Relaxed structures: I41/amd Sn(100) on P63/mmc Zr3Al3C5(0001)

2 cells of Sn(100) on 4 of Zr3Al3C5(0001), with [01-1] along [11-20]; the film is strained by +5.0% and −0.8% in the plane and −2.8% along its normal. The learned potential PET-MAD placed the film on the substrate, for up to three pairs of terminations. DFT then relaxed up to 6 Å on each side of the interface, with the rest of the substrate held and the rest of the film rigid, and the same atoms of each slab alone.

The interface (Al12C20Sn16Zr12), relaxed in r2SCAN+rVV10:
60
Lattice="6.6886 0 0 -3.3443 5.7924 0 0 0 38.4" pbc="T T F"
Al 1.669 2.894 7.579
Al 5.013 2.894 7.579
Al -0.003 5.79 7.579
Al 3.341 5.79 7.579
C 1.669 0.963 7.781
C 5.013 0.963 7.781
C -0.003 3.859 7.781
C 3.341 3.859 7.781
Al 1.674 0.967 9.746
Al 5.018 0.967 9.746
Al 0.002 3.863 9.746
Al 3.346 3.863 9.746
C 0.001 0.001 10.627
C 3.346 0.001 10.627
C -1.671 2.897 10.627
C 1.673 2.897 10.627
Zr 0 1.931 12.051
Zr 3.344 1.931 12.051
Zr -1.672 4.827 12.051
Zr 1.672 4.827 12.051
C 1.672 0.965 13.305
C 5.016 0.965 13.305
C 0 3.862 13.305
C 3.344 3.862 13.305
Zr -1.669 2.895 14.7
Zr 1.675 2.895 14.7
Zr -3.342 5.791 14.7
Zr 0.003 5.792 14.7
C 0.003 1.93 16.079
C 3.348 1.931 16.079
C -1.669 4.826 16.079
C 1.675 4.827 16.08
Zr 1.673 0.967 17.365
Zr 5.019 0.964 17.365
Zr 0.001 3.863 17.365
Zr 3.347 3.861 17.365
C 3.349 -0.001 18.872
C -1.665 2.893 18.874
C 1.678 2.897 18.877
C -3.336 5.792 18.873
Al 0.004 1.934 19.64
Al 3.35 1.928 19.639
Al -1.669 4.831 19.637
Al 1.68 4.823 19.638
Sn 0.177 1.748 22.39
Sn 3.221 2.085 22.392
Sn -1.534 4.472 22.361
Sn 1.539 5.177 22.361
Sn 1.886 4.525 25.208
Sn -1.894 5.166 25.215
Sn 3.605 1.461 25.261
Sn -0.213 2.385 25.257
Sn 0.296 1.449 28.086
Sn 3.082 2.409 28.084
Sn -1.376 4.345 28.086
Sn 1.41 5.305 28.084
Sn 3.604 1.506 30.868
Sn -0.221 2.337 30.88
Sn 1.932 4.402 30.868
Sn -1.894 5.233 30.88

The strained slab of I41/amd Sn(100) alone (Sn16), relaxed in r2SCAN+rVV10:
16
Lattice="6.6886 0 0 -3.3443 5.7924 0 0 0 21.6" pbc="T T F"
Sn 4.445 0.078 6.67
Sn 0.618 0.923 6.678
Sn 2.789 2.953 6.678
Sn -1.044 3.813 6.684
Sn 3.618 1.522 9.283
Sn -0.2 2.346 9.287
Sn 1.938 4.428 9.271
Sn -1.878 5.244 9.285
Sn 0.316 1.452 12.158
Sn 3.102 2.412 12.156
Sn -1.356 4.348 12.158
Sn 1.43 5.309 12.156
Sn 3.624 1.509 14.94
Sn 1.952 4.405 14.94
Sn -0.201 2.34 14.953
Sn -1.873 5.236 14.953

The interface (Al12C20Sn16Zr12), relaxed in r2SCAN+rVV10:
60
Lattice="6.6886 0 0 -3.3443 5.7924 0 0 0 36" pbc="T T F"
Al 0.001 1.932 6.556
Al 3.345 1.932 6.556
Al -1.671 4.829 6.556
Al 1.673 4.829 6.556
C 0.002 0 6.992
C 3.346 0 6.992
C -1.671 2.896 6.992
C 1.674 2.896 6.992
Zr 1.67 0.966 8.774
Zr 5.015 0.966 8.774
Zr -0.002 3.862 8.774
Zr 3.343 3.862 8.774
C -0.001 1.929 9.984
C 3.343 1.929 9.984
C -1.673 4.826 9.984
C 1.671 4.826 9.984
Zr 0 0 11.382
Zr 3.344 0 11.382
Zr -1.672 2.896 11.382
Zr 1.672 2.896 11.382
C 1.672 0.965 12.767
C 5.016 0.965 12.767
C 0 3.862 12.767
C 3.344 3.862 12.767
Zr -0.001 1.93 14.001
Zr 3.343 1.931 14
Zr -1.672 4.826 14
Zr 1.67 4.829 14.002
C -0.003 0.004 15.596
C -1.671 2.899 15.591
C 1.675 2.893 15.598
C 0.005 5.788 15.593
Al 1.677 0.959 16.262
Al 5.011 0.973 16.268
Al 0.001 3.857 16.268
Al 3.345 3.865 16.262
Al -0.005 0.009 18.212
Al -1.673 2.904 18.236
Al 1.681 2.886 18.214
Al 0.008 5.782 18.229
C 1.677 0.955 18.293
C 5.011 0.972 18.308
C 0.007 3.853 18.307
C 3.341 3.869 18.292
Sn 1.694 0.846 20.684
Sn 4.928 1.085 20.723
Sn 0.071 3.735 20.716
Sn 3.304 3.968 20.682
Sn 1.413 1.458 23.764
Sn 3.608 3.383 23.759
Sn 5.464 0.214 23.855
Sn -0.446 4.629 23.855
Sn 1.951 0.497 26.594
Sn 4.737 1.457 26.592
Sn 0.279 3.393 26.594
Sn 3.065 4.354 26.592
Sn 5.259 0.554 29.376
Sn 1.434 1.385 29.389
Sn 3.587 3.45 29.376
Sn -0.238 4.281 29.389
